Relaxed structures from a DFT study of atomic F adsorbed on bare InAs(110)

They can include metastable forms and reference structures, such as a clean host or a free molecule. Learned potentials proposed many of the starting structures, and made any amorphous part.

A slab (As30FIn30, net moment 1 μB), relaxed in r2SCAN+rVV10 with the first 24 atoms held:
61
Lattice="12.9027 0 0 0 12.1648 0 0 0 26" pbc="T T F"
As 2.15 1.718 5.001
As 6.451 1.719 5
As 10.752 1.718 5.001
As 2.151 7.801 5
As 6.451 7.801 5
As 10.752 7.801 5
In 0 0.429 5.724
In 4.301 0.43 5.723
In 8.601 0.43 5.723
In 0 6.512 5.723
In 4.301 6.512 5.723
In 8.602 6.512 5.723
In 2.15 3.001 7.326
In 6.451 3 7.326
In 10.753 3.001 7.326
In 2.151 9.083 7.326
In 6.451 9.083 7.326
In 10.752 9.083 7.326
As 0 4.536 7.421
As 4.301 4.535 7.42
As 8.602 4.535 7.42
As 0 10.617 7.421
As 4.301 10.618 7.421
As 8.602 10.618 7.421
As 2.111 7.631 9.534
As 6.5 7.63 9.533
As 2.141 1.542 9.554
As 6.469 1.541 9.554
As 10.757 1.541 9.562
In 4.305 6.114 9.623
In 8.624 6.078 9.556
In 12.889 6.079 9.557
As 10.756 7.648 9.57
In 0 12.132 9.585
In 8.61 12.132 9.585
In 4.305 12.161 9.577
As 0.012 4.537 11.7
As 4.31 4.492 11.717
As 8.608 4.538 11.7
F 4.309 7.67 11.675
As 0.064 10.578 11.711
As 8.554 10.58 11.712
In 2.16 2.98 11.799
In 6.46 2.98 11.798
In 10.762 2.998 11.798
In 10.76 9.114 11.808
As 4.309 10.692 11.752
In 2.263 8.972 11.857
In 6.355 8.972 11.855
In 0.004 0.404 13.379
In 8.615 0.406 13.38
In 4.309 0.497 13.432
In 0.014 6.505 13.419
In 8.609 6.505 13.42
In 4.311 6.46 13.481
As 2.121 1.735 14.138
As 6.497 1.735 14.138
As 10.762 1.704 14.112
As 10.763 7.796 14.105
As 2.125 7.753 14.229
As 6.497 7.752 14.227

A slab (As30FIn30, net moment 1 μB), relaxed in r2SCAN+rVV10 with the first 24 atoms held:
61
Lattice="12.9027 0 0 0 12.1648 0 0 0 26" pbc="T T F"
As 2.15 1.718 5.001
As 6.451 1.719 5
As 10.752 1.718 5.001
As 2.151 7.801 5
As 6.451 7.801 5
As 10.752 7.801 5
In 0 0.429 5.724
In 4.301 0.43 5.723
In 8.601 0.43 5.723
In 0 6.512 5.723
In 4.301 6.512 5.723
In 8.602 6.512 5.723
In 2.15 3.001 7.326
In 6.451 3 7.326
In 10.753 3.001 7.326
In 2.151 9.083 7.326
In 6.451 9.083 7.326
In 10.752 9.083 7.326
As 0 4.536 7.421
As 4.301 4.535 7.42
As 8.602 4.535 7.42
As 0 10.617 7.421
As 4.301 10.618 7.421
As 8.602 10.618 7.421
As 6.443 1.534 9.543
As 10.757 1.515 9.538
In 4.28 6.106 9.54
In 8.621 6.113 9.542
As 2.149 1.55 9.575
In 12.901 6.04 9.604
As 2.128 7.635 9.563
As 6.449 7.635 9.568
As 10.774 7.652 9.58
In 0.017 12.15 9.565
In 4.285 12.154 9.569
In 8.595 12.159 9.569
In 6.448 3.095 11.681
As 4.257 4.549 11.656
As 8.639 4.549 11.659
As 0.015 10.593 11.7
As 8.58 10.628 11.717
As 4.31 10.657 11.717
In 10.734 2.955 11.764
As 0.012 4.461 11.759
In 2.187 9.084 11.803
In 6.421 9.081 11.827
In 10.746 9.088 11.842
In 2.185 2.921 11.869
In 0.004 6.5 13.396
In 4.31 6.484 13.392
In 8.589 6.492 13.387
In 0.171 0.346 13.459
In 7.946 0.192 13.576
In 4.546 0.327 13.594
As 10.611 1.23 13.8
As 6.379 2.146 14.105
As 2.159 7.781 14.116
As 6.449 7.765 14.136
As 10.747 7.77 14.136
As 2.269 1.635 14.213
F 6.272 11.18 14.364
